Relaxed point defects in Er2Ti2O7 (Fd-3m)

Each is one defect in a periodic cell, named by the atoms that it adds and removes. Nearby atoms may have rearranged, and its site needn't be the most stable one. Unless it was free, the lattice is the bulk crystal's, which may come from another functional.

One O vacancy (Er16O55Ti16), relaxed in r2SCANh:
87
Lattice="0 10.0034 0 -10.0034 0 0 -10.0034 10.0034 10.0034" pbc="T T T"
Er -4.951 4.968 0.029
Er -2.489 7.563 0.002
Ti -2.554 2.55 0.078
O -4.246 1.502 0.531
O -1.211 3.729 0.726
O -6.278 9.044 0.956
O -8.677 1.276 1.238
O -8.725 4.255 1.183
O -10.83 6.268 1.217
O -3.741 6.319 1.227
O -6.643 6.274 1.264
O -8.748 8.313 1.268
O -3.731 9.044 1.261
O -1.616 11.267 1.282
O -3.619 3.671 1.38
O -6.221 3.582 1.565
O -11.235 8.768 1.694
Ti -4.8 2.662 2.494
Ti -7.483 5.038 2.499
Er -12.419 5.149 2.47
Ti -10.029 7.503 2.479
Er -5 7.538 2.478
Ti -2.54 9.966 2.503
Er -10.031 12.44 2.51
Er -7.686 9.882 2.593
O -8.771 6.196 3.226
O -3.731 11.276 3.327
O -6.268 11.654 3.533
O -11.274 3.741 3.713
O -8.299 3.725 3.692
O -6.271 5.82 3.795
O -11.238 6.696 3.754
O -9.182 8.695 3.792
O -13.322 8.768 3.766
O -6.26 8.756 3.788
O -11.246 10.76 3.757
O -4.243 13.729 3.823
O -13.761 6.244 4.023
O -8.764 11.225 4.176
Ti -7.439 12.459 4.832
Er -10.001 5.04 4.893
Ti -10.038 9.935 5.002
Er -4.979 10.036 4.974
Er -12.52 12.529 5.024
Ti -14.95 5.173 5.119
Ti -12.629 7.371 5.088
Er -7.46 7.564 5.11
O -11.225 8.71 5.827
O -6.296 13.758 5.781
O -8.786 6.254 6.185
O -13.743 8.452 6.225
O -10.821 11.242 6.222
O -6.686 11.265 6.185
O -8.815 13.278 6.184
O -11.572 16.229 6.229
O -8.724 9.215 6.278
O -13.762 11.276 6.31
O -13.797 14.101 6.251
O -15.997 16.251 6.365
O -16.223 8.791 6.69
O -11.324 13.739 6.667
Er -12.364 9.938 7.324
Er -7.639 14.849 7.325
Ti -14.895 7.44 7.389
Ti -10.084 12.54 7.405
Er -15.137 12.605 7.361
Ti -12.624 15.132 7.368
Ti -17.467 10.026 7.517
Er -9.948 17.482 7.532
O -8.809 11.287 8.311
O -13.725 16.286 8.445
O -11.181 8.757 8.734
O -13.985 9.018 8.702
O -11.5 11.635 8.731
O -9.245 13.777 8.685
O -16.322 13.877 8.697
O -11.225 15.837 8.71
O -18.272 8.813 8.775
O -16.186 10.92 8.788
O -13.475 13.599 8.769
O -16.067 17.074 8.899
O -18.667 16.272 9.133
Er -17.677 12.677 9.908
Ti -10.04 15.041 9.937
Er -10.017 10.079 9.971
Ti -17.475 17.514 9.958
Ti -14.957 19.924 9.974
